Relaxed point defects in InSe (P-6m2)

Each is one defect in a periodic cell, named by the atoms that it adds and removes. Nearby atoms may have rearranged, and its site needn't be the most stable one. Unless it was free, the lattice is the bulk crystal's, which may come from another functional.

One In vacancy (In27Se28, charge +1, atomic moments summing to 1.3 μB), relaxed in r2SCAN+rVV10:
55
Lattice="2.0095 -10.4416 0 -8.0379 -6.9611 0 0 0 -16.8351" pbc="T T T"
In -4.038 -13.921 -15.388
In -6.047 -10.435 -15.407
In -2.018 -10.442 -15.394
In 2 -10.414 -15.402
In -4.023 -6.954 -15.405
In -0.009 -6.956 -15.428
In -2.017 -3.464 -15.392
Se -6.059 -12.754 -14.133
Se -2.035 -12.762 -14.107
Se -4.041 -9.278 -14.144
Se -0.019 -9.26 -14.13
Se -6.034 -5.799 -14.126
Se -2.009 -5.791 -14.147
Se -0.014 -2.286 -14.128
Se -3.941 -14.019 -11.143
Se -5.989 -10.565 -11.129
Se -1.846 -10.431 -11.124
Se -3.742 -7.089 -11.123
Se -7.899 -6.913 -11.123
Se -1.777 -3.683 -11.125
In -3.886 -11.696 -9.987
In 0.199 -11.705 -10.004
In -5.907 -8.155 -10.001
In -3.923 -4.709 -9.975
Se 0.776 -7.418 -9.847
In 0.182 -4.73 -9.65
In -1.857 -8.255 -9.633
In -6.396 -14.888 -7.354
In -0.133 -11.604 -7.227
In -4.1 -11.505 -7.199
In -6.07 -8.038 -7.21
In -4.089 -4.631 -7.194
In -2.168 -8.083 -6.87
In -0.118 -4.534 -6.878
Se -4.261 -13.927 -6.157
Se 1.874 -10.261 -6.158
Se -2.096 -10.495 -5.809
Se -6.053 -10.308 -5.83
Se -4.197 -6.854 -5.76
Se -2.198 -3.379 -5.788
Se -0.116 -6.894 -5.693
Se -2.049 -12.761 -2.629
Se -6.041 -12.75 -2.631
Se -4.034 -9.267 -2.625
Se -0.028 -9.283 -2.632
Se -6.059 -5.784 -2.639
Se -2.037 -5.78 -2.617
Se -0.027 -2.302 -2.64
In -6.051 -10.427 -1.368
In -2.029 -10.446 -1.356
In 1.993 -10.428 -1.361
In -0.014 -6.957 -1.378
In -4.049 -6.946 -1.358
In -2.033 -3.457 -1.359
In -4.043 -13.921 -1.346

One In vacancy (In27Se28, charge +3), loosely relaxed in r2SCAN+rVV10:
55
Lattice="2.0095 -10.4416 0 -8.0379 -6.9611 0 0 0 -16.8351" pbc="T T T"
In -1.914 -10.475 -15.422
Se 0.64 -9.632 -15.3
In -4.165 -6.936 -15.285
In -1.859 -3.374 -15.261
In -4.009 -14.045 -15.201
In -6.112 -10.255 -15.215
In 0.072 -7.11 -15.081
Se -1.997 -5.825 -14.164
Se -6.019 -12.697 -14.086
Se -1.967 -12.737 -14.098
Se -3.885 -9.29 -14.112
Se -0.035 -1.986 -14.056
Se -6.172 -5.886 -13.986
Se -4.031 -13.891 -11.094
Se -6.052 -10.382 -11.132
Se -2.012 -10.393 -11.078
Se 1.97 -10.388 -11.097
Se -4.063 -6.868 -11.093
Se -0.009 -6.922 -11.082
Se -2.03 -3.442 -11.064
In -4.046 -11.555 -9.868
In -6.065 -8.077 -9.86
In -2.039 -8.058 -9.864
In -6.033 -15.057 -9.824
In -0.001 -11.555 -9.83
In -4.044 -4.577 -9.798
In 0.01 -4.591 -9.836
In -4.05 -11.578 -7.067
In -5.949 -8.149 -7.069
In -2.01 -8.066 -7.051
In -6.026 -14.952 -7.033
In -0.077 -11.623 -7.043
In -4.06 -4.608 -6.991
In 0.001 -4.58 -7.039
Se -6.026 -17.382 -5.839
Se -2.046 -10.394 -5.814
Se -4.017 -6.94 -5.76
Se -0.019 -6.9 -5.77
Se -2.03 -3.465 -5.759
Se -4.038 -13.849 -5.72
Se -6.024 -10.414 -5.748
In -0.008 -0.088 -3.058
Se -0.247 -9.247 -2.843
Se -0.012 -2.64 -2.775
Se -5.875 -5.714 -2.739
Se -4.116 -9.338 -2.584
Se -2.049 -12.899 -2.544
Se -6.042 -12.814 -2.353
Se -2.01 -5.891 -2.296
In -2.075 -10.548 -1.41
In 0.038 -7.177 -1.28
In -4.021 -14.026 -1.153
In -6.07 -10.402 -1.171
In -4.141 -7.064 -1.232
In -2.005 -3.465 -1.216

One In vacancy (In27Se28, charge -1), relaxed in r2SCAN+rVV10:
55
Lattice="2.0095 -10.4416 0 -8.0379 -6.9611 0 0 0 -16.8351" pbc="T T T"
In -4.045 -13.932 -15.446
In -6.035 -10.454 -15.443
In -2.002 -10.441 -15.444
In 2.005 -10.421 -15.445
In 0.009 -6.971 -15.443
In -4.032 -6.946 -15.443
In -2.017 -3.481 -15.444
Se -2.036 -12.769 -14.183
Se -4.027 -9.276 -14.194
Se -0.006 -9.279 -14.151
Se -6.043 -5.795 -14.15
Se -2.006 -5.805 -14.18
Se -0.01 -2.304 -14.185
Se -6.04 -12.765 -14.149
Se -6.027 -10.417 -11.157
Se -3.979 -6.943 -11.16
Se -1.997 -3.481 -11.199
Se -2.016 -10.474 -11.146
Se -6.037 -17.105 -10.503
Se -4.254 -14.1 -10.497
Se 0.262 -7.107 -10.512
In -0.039 -11.662 -9.814
In -4.03 -11.558 -9.811
In -2.045 -8.166 -9.817
In -5.951 -8.13 -9.815
In -3.926 -4.661 -9.81
In 0.002 -4.575 -9.824
In -6.01 -15.101 -8.421
In -0.036 -11.662 -7.04
In -4.027 -11.556 -7.038
In -2.043 -8.166 -7.042
In -5.947 -8.13 -7.039
In -3.924 -4.656 -7.041
In 0.004 -4.568 -7.04
Se -6.034 -17.103 -6.348
Se -4.25 -14.096 -6.345
Se 0.265 -7.102 -6.349
Se -2.011 -10.472 -5.706
Se -6.027 -10.416 -5.695
Se -3.975 -6.941 -5.695
Se -1.991 -3.481 -5.652
Se -6.042 -12.763 -2.697
Se -2.035 -12.769 -2.666
Se -4.027 -9.276 -2.653
Se -0.006 -9.278 -2.694
Se -6.044 -5.795 -2.697
Se -2.007 -5.804 -2.665
Se -0.011 -2.303 -2.662
In -4.046 -13.931 -1.404
In -6.036 -10.452 -1.403
In -2.003 -10.442 -1.403
In 2.005 -10.421 -1.401
In 0.009 -6.969 -1.402
In -4.033 -6.947 -1.403
In -2.018 -3.48 -1.403

One In vacancy (In27Se28, charge -3), relaxed in r2SCAN+rVV10:
55
Lattice="2.0095 -10.4416 0 -8.0379 -6.9611 0 0 0 -16.8351" pbc="T T T"
In -4.014 -13.96 -15.444
In -6.087 -10.427 -15.443
In -1.999 -10.402 -15.446
In -0.025 -7.001 -15.437
In -4.047 -6.914 -15.437
In -1.981 -3.477 -15.438
Se -6.148 -5.862 -14.358
Se -0.026 -2.178 -14.372
Se 0.074 -9.334 -14.337
Se -6.038 -12.766 -14.183
Se -2.022 -12.746 -14.183
Se -4.051 -9.267 -14.186
Se -2.016 -5.793 -14.141
Se -4.01 -13.938 -11.097
Se -6.024 -10.442 -11.089
Se -1.993 -10.446 -11.089
Se -8.028 -6.966 -11.121
Se -4.015 -6.963 -11.086
Se 0.013 -6.974 -11.095
Se -1.991 -3.478 -11.095
In -6.015 -15.104 -9.82
In -4.006 -11.614 -9.82
In 0.027 -11.601 -9.819
In -6.03 -8.119 -9.819
In -1.998 -8.126 -9.818
In 0.014 -4.655 -9.818
In -3.999 -4.64 -9.82
In -6.014 -15.103 -7.016
In -4.005 -11.615 -7.016
In 0.027 -11.601 -7.016
In -6.03 -8.119 -7.018
In -1.999 -8.126 -7.018
In 0.014 -4.655 -7.017
In -4 -4.639 -7.018
Se -4.015 -6.962 -5.751
Se -4.011 -13.938 -5.738
Se -6.023 -10.442 -5.748
Se -1.994 -10.445 -5.746
Se -8.029 -6.965 -5.716
Se 0.014 -6.974 -5.741
Se -1.992 -3.479 -5.742
Se -6.04 -12.763 -2.662
Se -2.025 -12.745 -2.664
Se -4.051 -9.266 -2.664
Se -2.017 -5.795 -2.699
Se 0.072 -9.335 -2.511
Se -6.145 -5.862 -2.489
Se -0.028 -2.184 -2.471
In -4.015 -13.958 -1.399
In -6.083 -10.428 -1.398
In -2.005 -10.402 -1.401
In -0.025 -7 -1.405
In -4.046 -6.918 -1.4
In -1.989 -3.478 -1.4
In -6.027 -17.391 -0.042

One In vacancy (In27Se28, charge +2, atomic moments summing to 0.6 μB), loosely relaxed in r2SCAN+rVV10:
55
Lattice="2.0095 -10.4416 0 -8.0379 -6.9611 0 0 0 -16.8351" pbc="T T T"
In -1.932 -10.483 -15.475
Se 0.598 -9.602 -15.29
In -4.124 -6.938 -15.277
In -1.855 -3.348 -15.265
In -3.98 -14.012 -15.228
In -6.092 -10.237 -15.247
In 0.072 -7.089 -15.056
Se -1.99 -5.793 -14.155
Se -5.997 -12.679 -14.103
Se -1.964 -12.719 -14.095
Se -3.876 -9.293 -14.111
Se -0.005 -1.972 -14.085
Se -6.118 -5.853 -13.999
Se -4.038 -13.893 -11.092
Se -6.049 -10.382 -11.118
Se -2.002 -10.389 -11.095
Se 1.973 -10.386 -11.078
Se -4.046 -6.898 -11.092
Se -0.012 -6.935 -11.091
Se -2.034 -3.441 -11.088
In -4.029 -11.552 -9.864
In -6.04 -15.047 -9.81
In -0.01 -11.565 -9.824
In -6.055 -8.071 -9.844
In -2.029 -8.076 -9.829
In -4.035 -4.592 -9.809
In -0.007 -4.596 -9.845
In -4.037 -11.576 -7.067
In -5.944 -8.141 -7.051
In -0.018 -4.588 -7.052
In -6.043 -14.943 -7.019
In -0.092 -11.626 -7.039
In -2.002 -8.078 -7.029
In -4.057 -4.618 -7.015
Se -6.033 -10.426 -5.761
Se -2.047 -10.407 -5.767
Se 2.003 -10.42 -5.828
Se -4.033 -13.858 -5.728
Se -4.011 -6.934 -5.737
Se -0.023 -6.887 -5.738
Se -2.04 -3.474 -5.75
In -0.027 -0.09 -3.051
Se -0.263 -9.25 -2.825
Se -0.033 -2.642 -2.767
Se -5.884 -5.737 -2.713
Se -2.05 -12.916 -2.596
Se -4.129 -9.336 -2.621
Se -6.058 -12.828 -2.364
Se -2.009 -5.898 -2.281
In -2.114 -10.576 -1.424
In -4.017 -14.012 -1.179
In -6.067 -10.41 -1.199
In 0.038 -7.191 -1.242
In -4.13 -7.093 -1.227
In -2.032 -3.462 -1.211

One In vacancy (In27Se28, charge -2, atomic moments summing to 0.7 μB), loosely relaxed in r2SCAN+rVV10:
55
Lattice="2.0095 -10.4416 0 -8.0379 -6.9611 0 0 0 -16.8351" pbc="T T T"
In -4.038 -13.9 -15.447
In -6.025 -10.444 -15.446
In -2.055 -10.44 -15.446
In -3.992 -6.945 -15.447
In -0.036 -6.922 -15.439
In -2.046 -3.515 -15.445
Se 0.175 -9.385 -14.607
Se -6.248 -5.93 -14.62
Se -0.038 -2.071 -14.629
Se -2.036 -12.762 -14.139
Se -6.052 -12.748 -14.131
Se -4.036 -9.255 -14.133
Se -2.027 -5.792 -14.082
Se -4.005 -13.94 -11.09
Se -6.021 -10.442 -11.087
Se -1.984 -10.442 -11.09
Se -8.024 -6.966 -11.136
Se -4.019 -6.959 -11.085
Se 0.017 -6.983 -11.091
Se -1.978 -3.475 -11.094
In -6.009 -15.113 -9.82
In -3.997 -11.61 -9.823
In 0.038 -11.598 -9.821
In -6.033 -8.117 -9.82
In -2 -8.125 -9.818
In 0.021 -4.66 -9.819
In -3.987 -4.638 -9.82
In -6.008 -15.113 -7.018
In -3.998 -11.611 -7.012
In 0.038 -11.599 -7.017
In -6.034 -8.118 -7.018
In -2.001 -8.125 -7.018
In 0.02 -4.661 -7.018
In -3.989 -4.638 -7.019
Se -6.021 -10.442 -5.75
Se -4.02 -6.959 -5.753
Se -4.005 -13.941 -5.746
Se -1.984 -10.443 -5.747
Se -8.025 -6.966 -5.702
Se 0.017 -6.984 -5.747
Se -1.979 -3.477 -5.744
Se -2.027 -5.792 -2.761
Se -2.036 -12.763 -2.704
Se -6.053 -12.749 -2.712
Se -4.035 -9.257 -2.713
Se 0.17 -9.384 -2.24
Se -6.243 -5.928 -2.23
Se -0.038 -2.077 -2.222
In -4.038 -13.897 -1.393
In -6.022 -10.446 -1.395
In -2.058 -10.443 -1.393
In -3.989 -6.949 -1.396
In -0.036 -6.92 -1.399
In -2.049 -3.517 -1.396
In 1.999 -10.445 -0.028

One interstitial In atom (In29Se28, charge -1), relaxed in r2SCAN+rVV10:
57
Lattice="2.0095 -10.4416 0 -8.0379 -6.9611 0 0 0 -16.8351" pbc="T T T"
In -3.999 -14.083 -15.557
In -6.007 -10.223 -15.582
In -2.257 -10.187 -15.626
In 0.268 -6.931 -15.585
In -4.081 -6.406 -15.637
In -1.934 -3.42 -15.557
In 1.919 -10.372 -15.503
Se -2.035 -12.664 -14.429
Se -5.871 -12.526 -14.37
Se -0.197 -9.244 -14.358
Se -4.129 -8.889 -14.335
Se -1.665 -5.745 -14.347
Se -0.01 -2.225 -14.24
Se -4.887 -15.84 -13.781
In -4.18 -4.907 -13
Se -0.015 -7.077 -11.066
Se -2.016 -10.554 -11.025
Se -6.022 -10.533 -11.041
Se -0.021 -0.109 -11.024
Se -4.022 -13.987 -10.859
Se -2.044 -3.589 -10.942
Se -4.033 -7.069 -10.837
In 0.028 -4.772 -9.767
In -6.086 -15.205 -9.736
In 0 -11.681 -9.712
In -4.027 -11.622 -9.682
In -6.106 -8.266 -9.697
In -1.948 -8.271 -9.708
In -4.012 -4.721 -9.566
In -6.029 -15.205 -6.958
In 0.022 -4.761 -6.983
In -4.006 -11.676 -6.91
In 0.017 -11.684 -6.937
In -1.969 -8.251 -6.932
In -6.048 -8.239 -6.927
In -3.995 -4.735 -6.822
Se -4.045 -14.008 -5.679
Se -6.048 -10.555 -5.673
Se -4.004 -7.1 -5.689
Se 0.019 -7.06 -5.684
Se -1.951 -3.564 -5.677
Se 0.01 -0.091 -5.658
Se -1.989 -10.553 -5.642
Se -4.003 -9.402 -2.998
Se -5.951 -12.772 -2.751
Se -5.958 -5.896 -2.76
Se -1.903 -5.81 -2.817
Se 0.024 -2.321 -2.75
Se -1.983 -12.841 -2.71
Se 0.038 -9.344 -2.722
In -3.996 -14.045 -1.484
In -2.069 -10.467 -1.549
In -5.951 -10.417 -1.527
In -3.848 -7.162 -1.511
In -7.96 -6.982 -1.452
In 0.072 -6.989 -1.514
In -1.949 -3.543 -1.484

One interstitial In atom (In29Se28, charge -3), relaxed in r2SCAN+rVV10:
57
Lattice="2.0095 -10.4416 0 -8.0379 -6.9611 0 0 0 -16.8351" pbc="T T T"
In 1.192 -11.02 -15.967
In -3.869 -13.942 -15.745
In -3.686 -7.124 -15.599
In -1.967 -10.514 -15.379
In -5.997 -10.436 -15.417
In 0.129 -7.076 -15.428
In -1.851 -3.599 -15.318
Se -6.05 -6.088 -15.229
Se -5.825 -12.852 -14.288
Se -1.983 -12.916 -14.187
Se -3.976 -9.314 -14.135
Se 0.038 -9.322 -14.069
Se -1.893 -5.931 -14.079
Se 0.111 -2.397 -14.007
In -5.164 -15.749 -12.752
Se -4.753 -6.718 -11.562
Se 0.015 -6.928 -11.092
Se -6.14 -10.417 -10.979
Se -2.198 -10.291 -10.956
Se -2.191 -3.479 -10.917
Se -4.153 -13.789 -10.651
Se 1.662 -10.489 -10.629
In -2.356 -7.673 -9.868
In -6.113 -8.072 -9.781
In -4.114 -4.874 -9.774
In -0.116 -4.662 -9.763
In -4.117 -11.389 -9.571
In -6.287 -15.013 -9.513
In -0.446 -11.607 -9.538
In -1.651 -8.419 -7.12
In -5.925 -8.17 -7.007
In -4.008 -4.856 -7
In 0.008 -4.751 -6.98
In -6.083 -15.073 -6.776
In -0.138 -11.685 -6.796
In -3.97 -11.559 -6.809
Se -3.855 -7.165 -5.794
Se -3.941 -13.975 -5.713
Se -6.097 -10.446 -5.684
Se -2.036 -3.635 -5.718
Se 0.02 -0.101 -5.743
Se 0.015 -6.917 -5.508
Se -2.027 -10.537 -5.391
Se -5.527 -5.695 -2.942
Se -0.06 -9.131 -2.826
Se -5.891 -12.689 -2.667
Se -3.886 -9.327 -2.675
Se -1.724 -5.635 -2.668
Se -1.671 -12.658 -2.643
Se 0.191 -2.127 -2.561
In -3.761 -13.866 -1.645
In -5.759 -16.862 -1.511
In -3.69 -6.954 -1.539
In -5.911 -10.353 -1.365
In 0.172 -6.949 -1.39
In -1.803 -10.39 -1.332
In -1.732 -3.348 -1.251

One interstitial Se atom (In28Se29, charge +2), relaxed in r2SCAN+rVV10:
57
Lattice="2.0095 -10.4416 0 -8.0379 -6.9611 0 0 0 -16.8351" pbc="T T T"
In -5.992 -10.499 -15.475
In -4.049 -7.062 -15.454
In -0.029 -7.036 -15.452
In -2.049 -10.506 -15.418
In 1.941 -10.416 -15.449
In -3.812 -13.993 -14.688
In -2.24 -3.555 -14.64
Se -0.002 -2.346 -14.261
Se -6.065 -12.811 -14.207
Se -4.061 -9.359 -14.131
Se -0.05 -9.311 -14.146
Se -6.042 -6.022 -14.043
Se -2.048 -6.037 -14.04
Se -2.036 -12.469 -13.595
Se -6.005 -10.411 -11.106
Se -8.033 -6.96 -11.084
Se -4.015 -6.936 -11.07
Se 0.047 -6.929 -11.103
Se -1.969 -3.486 -11.07
Se -4.019 -13.911 -11.041
Se -1.983 -10.362 -10.982
In -6.035 -15.096 -9.804
In -4.016 -11.563 -9.804
In 0.03 -11.598 -9.8
In -6.017 -8.109 -9.806
In -1.971 -8.014 -9.796
In -3.993 -4.628 -9.802
In 0.068 -4.632 -9.805
In -6.035 -15.095 -7.028
In -4.015 -11.562 -7.026
In 0.03 -11.594 -7.027
In -6.019 -8.108 -7.025
In -1.971 -8.011 -7.043
In -3.997 -4.629 -7.022
In 0.072 -4.633 -7.018
Se -1.984 -10.357 -5.851
Se -4.022 -13.911 -5.78
Se -4.015 -6.938 -5.762
Se -1.97 -3.486 -5.753
Se -6.002 -10.409 -5.721
Se -8.032 -6.957 -5.745
Se 0.046 -6.932 -5.728
Se -2.043 -12.442 -3.249
Se -2.049 -6.052 -2.799
Se -6.043 -6.036 -2.793
Se -4.053 -9.352 -2.7
Se -0.054 -9.313 -2.68
Se -6.085 -12.81 -2.647
Se 0.009 -2.33 -2.596
In -2.228 -3.554 -2.29
In -3.826 -13.993 -2.216
In -5.993 -10.499 -1.382
In -2.05 -10.503 -1.396
In 1.936 -10.416 -1.378
In -4.049 -7.058 -1.368
In -0.031 -7.036 -1.374
Se -4.026 -3.781 -0.021

One interstitial Se atom (In28Se29, charge +4), relaxed in r2SCAN+rVV10:
57
Lattice="2.0095 -10.4416 0 -8.0379 -6.9611 0 0 0 -16.8351" pbc="T T T"
Se -4.109 -4.987 -16.707
In -6.056 -10.52 -15.514
In 1.935 -10.374 -15.436
In -2.056 -10.46 -15.325
In -0.063 -7.007 -15.331
In -2.293 -3.784 -15.073
In -4.097 -6.779 -14.747
Se -0.176 -2.406 -14.489
Se -4.13 -9.305 -14.186
Se -0.043 -9.311 -14.082
Se -6.297 -12.614 -13.948
Se -1.954 -12.651 -13.84
Se -1.893 -5.942 -13.699
In -4.156 -13.965 -13.585
Se -6.328 -6.1 -13.633
Se -6.033 -10.391 -11.129
Se -2.012 -10.403 -11.103
Se 0.038 -6.977 -11.067
Se -1.968 -3.489 -11.061
Se -4.044 -7.002 -11.047
Se -0.074 -0.072 -11.024
Se -4.03 -13.903 -10.855
In -6.116 -15.19 -9.77
In -0.082 -11.633 -9.788
In -4.029 -11.42 -9.8
In -6.07 -8.131 -9.763
In -1.984 -8.108 -9.803
In -3.898 -4.711 -9.819
In 0.071 -4.648 -9.837
In -3.971 -4.758 -7.052
In 0.196 -4.691 -7.066
In -6.069 -15.158 -7.028
In -0.053 -11.479 -7.038
In -3.962 -11.4 -7.025
In -6.05 -8.115 -6.991
In -1.969 -8.08 -7.034
Se -3.984 -13.868 -5.929
Se -1.933 -3.471 -5.903
Se 0.056 -6.96 -5.758
Se 1.973 -10.455 -5.724
Se -5.985 -10.412 -5.687
Se -1.986 -10.346 -5.682
Se -4.003 -6.984 -5.729
In -4.028 -13.93 -3.193
In -1.835 -3.471 -3.189
Se -6.136 -6.032 -3.077
Se -1.732 -6.03 -3.075
Se -1.948 -12.484 -2.886
Se -6.207 -12.654 -2.806
Se 0.271 -2.124 -2.705
Se 0.008 -9.253 -2.622
Se -3.901 -9.185 -2.485
In -3.913 -6.64 -1.892
In -6.005 -17.265 -1.353
In -5.926 -10.461 -1.4
In 0.062 -6.961 -1.299
In -1.912 -10.39 -1.232

One interstitial Se atom (In28Se29, charge -2), relaxed in r2SCAN+rVV10:
57
Lattice="2.0095 -10.4416 0 -8.0379 -6.9611 0 0 0 -16.8351" pbc="T T T"
In -4.067 -14.074 -15.453
In -6.083 -10.57 -15.493
In -2.054 -10.577 -15.491
In -4.049 -7.125 -15.497
In -0.059 -7.078 -15.508
In -2.069 -3.633 -15.492
In -0.071 -0.164 -15.49
Se -6.081 -5.988 -14.253
Se -6.09 -12.887 -14.232
Se -2.053 -12.892 -14.218
Se -4.071 -9.431 -14.221
Se -0.06 -9.39 -14.242
Se -2.065 -5.942 -14.211
Se -0.075 -2.478 -14.221
Se -3.972 -14.218 -11.541
Se 1.715 -10.351 -11.352
Se -6.027 -10.166 -11.258
Se -2.042 -10.352 -11.162
Se 0.201 -6.761 -11.183
Se -3.92 -6.935 -11.124
Se -1.983 -3.476 -11.067
In -6.246 -7.798 -10.063
In -5.853 -15.036 -9.979
In -1.778 -8.001 -9.985
In -4.122 -4.549 -9.954
In -0.108 -11.56 -9.897
In 0.205 -4.472 -9.879
In -4.086 -10.137 -9.327
Se -4.321 -12.62 -8.666
In -5.748 -8.322 -7.329
In -5.857 -15.282 -7.163
In -1.905 -8.231 -7.206
In -4.016 -4.721 -7.165
In 0.11 -11.702 -7.124
In 0.178 -4.72 -7.105
In -4.005 -11.866 -6.288
Se -7.888 -7.174 -5.885
Se -3.893 -7.076 -5.908
Se 0.17 -7.076 -5.904
Se -1.958 -3.607 -5.906
Se -1.837 -10.482 -5.745
Se -6.062 -10.404 -5.612
Se -3.933 -14.363 -5.482
Se -2.069 -5.948 -2.754
Se -6.07 -12.904 -2.694
Se -2.073 -12.915 -2.688
Se -4.06 -9.438 -2.711
Se -0.041 -9.415 -2.716
Se -6.089 -5.991 -2.65
Se -0.083 -2.474 -2.715
In -0.063 -7.096 -1.455
In -4.073 -14.093 -1.41
In -6.089 -10.572 -1.443
In -2.042 -10.585 -1.437
In -4.036 -7.126 -1.434
In -2.064 -3.653 -1.439
In -0.081 -0.174 -1.419

One interstitial Se atom (In28Se29, charge -4), relaxed in r2SCAN+rVV10:
57
Lattice="2.0095 -10.4416 0 -8.0379 -6.9611 0 0 0 -16.8351" pbc="T T T"
In -5.99 -16.973 -15.367
In -4.038 -14.039 -15.419
In -6.095 -10.446 -15.393
In -1.933 -10.333 -15.443
In 0.013 -6.994 -15.39
In -3.909 -6.893 -15.407
In -1.876 -3.418 -15.439
Se -1.99 -12.713 -14.321
Se -3.988 -9.311 -14.151
Se -6.001 -12.856 -14.09
Se -1.881 -5.677 -14.071
Se -0.028 -2.218 -14.064
Se -0.198 -9.153 -13.872
Se -5.74 -5.674 -13.865
Se -4.057 -13.856 -11.085
Se -6.037 -10.403 -11.086
Se -2.001 -10.392 -11.112
Se 1.996 -10.374 -11.082
Se -4.023 -6.929 -11.101
Se -2.068 -3.438 -11.113
Se -0.037 -6.886 -11.04
In -6.049 -15.014 -9.784
In 0.011 -11.58 -9.811
In -3.989 -11.542 -9.81
In -6.031 -8.085 -9.816
In -2.027 -8.105 -9.792
In -4.061 -4.605 -9.841
In -0.022 -4.539 -9.787
In -4.034 -11.527 -7.05
In -4.051 -4.608 -7.058
In -6.064 -15.031 -7.009
In 0.017 -11.602 -7.045
In -6.056 -8.083 -7.046
In -2.005 -8.13 -7.01
In 0.024 -4.623 -7.01
Se -4.041 -13.853 -5.789
Se -4.037 -6.931 -5.782
Se -2.049 -3.472 -5.773
Se -6.043 -10.38 -5.729
Se -2.012 -10.448 -5.742
Se 1.987 -10.401 -5.733
Se -0.04 -6.934 -5.698
Se -0.19 -9.143 -2.979
Se -5.938 -5.717 -2.855
Se -0.002 -2.44 -2.911
Se -6.016 -12.873 -2.708
Se -4.012 -9.339 -2.679
Se -1.928 -5.764 -2.718
Se -1.982 -12.75 -2.551
In 1.897 -10.392 -1.576
In -4.028 -14.015 -1.381
In -6.09 -10.489 -1.391
In -1.936 -10.354 -1.417
In 0.009 -7.028 -1.394
In -3.998 -6.935 -1.411
In -1.884 -3.473 -1.41
Se -6.17 -7.988 -0.016

One interstitial Se atom (In28Se29, charge +1, atomic moments summing to 0.6 μB), relaxed in r2SCAN+rVV10:
57
Lattice="2.0095 -10.4416 0 -8.0379 -6.9611 0 0 0 -16.8351" pbc="T T T"
In -6.11 -10.476 -15.453
In 1.935 -10.502 -15.451
In -0.123 -6.985 -15.45
In -3.906 -13.905 -15.409
In -2.044 -10.579 -15.441
In -3.948 -6.98 -15.447
In -2.124 -3.547 -14.4
Se -6.083 -12.833 -14.277
Se -6.035 -5.83 -14.299
Se -4.074 -9.346 -14.238
Se -0.063 -9.33 -14.211
Se 0.084 -2.27 -14.006
Se -2.264 -12.63 -13.775
Se -2.029 -6.089 -13.842
Se -6.022 -17.381 -11.093
Se -4.026 -13.915 -11.061
Se -5.998 -10.438 -11.093
Se -1.995 -10.39 -11.057
Se -4.042 -6.954 -11.068
Se 0.031 -6.946 -11.083
Se -1.994 -3.469 -11.042
In -6.019 -15.083 -9.799
In -3.992 -11.585 -9.806
In 0.017 -11.555 -9.809
In -6.043 -8.125 -9.808
In -1.995 -8.068 -9.805
In -4.029 -4.642 -9.805
In 0.058 -4.642 -9.807
In -6.022 -15.084 -7.035
In -3.994 -11.586 -7.024
In 0.017 -11.556 -7.022
In -6.044 -8.128 -7.026
In -1.996 -8.069 -7.025
In -4.03 -4.642 -7.026
In 0.057 -4.641 -7.019
Se -4.028 -13.918 -5.772
Se -1.997 -10.391 -5.774
Se -4.045 -6.955 -5.766
Se -1.997 -3.468 -5.785
Se -6.022 -17.382 -5.738
Se -5.999 -10.438 -5.735
Se 0.03 -6.947 -5.747
Se -2.285 -12.625 -3.065
Se -2.05 -6.084 -3.006
Se 0.065 -2.264 -2.839
Se -6.106 -12.823 -2.583
Se -4.087 -9.337 -2.603
Se -0.074 -9.326 -2.636
Se -6.05 -5.828 -2.543
In -2.144 -3.541 -2.45
In -3.945 -13.897 -1.444
In -2.057 -10.573 -1.402
In -6.127 -10.469 -1.396
In 1.919 -10.499 -1.39
In -3.96 -6.971 -1.392
In -0.141 -6.978 -1.405
Se -2.977 -3.826 -0.002

One interstitial Se atom (In28Se29, charge -1, atomic moments summing to 0.5 μB), relaxed in r2SCAN+rVV10:
57
Lattice="2.0095 -10.4416 0 -8.0379 -6.9611 0 0 0 -16.8351" pbc="T T T"
In -4.059 -14.065 -15.461
In -6.078 -10.562 -15.497
In -2.028 -10.569 -15.491
In -4.038 -7.101 -15.495
In -0.047 -7.06 -15.51
In -2.067 -3.627 -15.503
In -0.039 -0.138 -15.499
Se -0.027 -9.376 -14.25
Se -6.078 -12.877 -14.234
Se -2.045 -12.886 -14.223
Se -4.056 -9.419 -14.238
Se -6.061 -5.967 -14.241
Se -2.052 -5.929 -14.207
Se -0.071 -2.457 -14.241
Se -3.98 -14.095 -11.48
Se -1.825 -10.353 -11.358
Se -6.126 -10.296 -11.404
Se 1.937 -10.446 -11.19
Se -3.951 -6.958 -11.158
Se 0.14 -6.873 -11.119
Se -1.985 -3.518 -11.073
In -5.832 -15.051 -9.961
In -1.881 -8.077 -9.955
In -6.054 -8.049 -9.982
In -4.141 -4.569 -9.958
In -0.034 -11.608 -9.896
In -3.989 -10.517 -9.881
In 0.158 -4.563 -9.875
Se -4.308 -12.59 -8.52
In -5.961 -8.235 -7.183
In -1.944 -8.208 -7.173
In -4.066 -4.696 -7.159
In -5.883 -15.179 -7.145
In 0.011 -11.683 -7.114
In 0.134 -4.676 -7.098
In -4.009 -11.769 -6.162
Se -8.002 -7.089 -5.871
Se -3.962 -7.071 -5.914
Se 0.106 -7.03 -5.911
Se -2.003 -3.584 -5.906
Se -1.843 -10.416 -5.672
Se -6.126 -10.365 -5.581
Se -3.956 -14.306 -5.448
Se -2.057 -5.937 -2.762
Se -6.062 -12.889 -2.698
Se -2.063 -12.894 -2.696
Se -4.047 -9.425 -2.7
Se -0.02 -9.399 -2.712
Se -6.069 -5.974 -2.663
Se -0.07 -2.459 -2.714
In -0.055 -7.079 -1.457
In -2.056 -3.641 -1.45
In -4.062 -14.077 -1.418
In -6.079 -10.562 -1.443
In -2.019 -10.571 -1.436
In -4.024 -7.106 -1.435
In -0.054 -0.155 -1.425
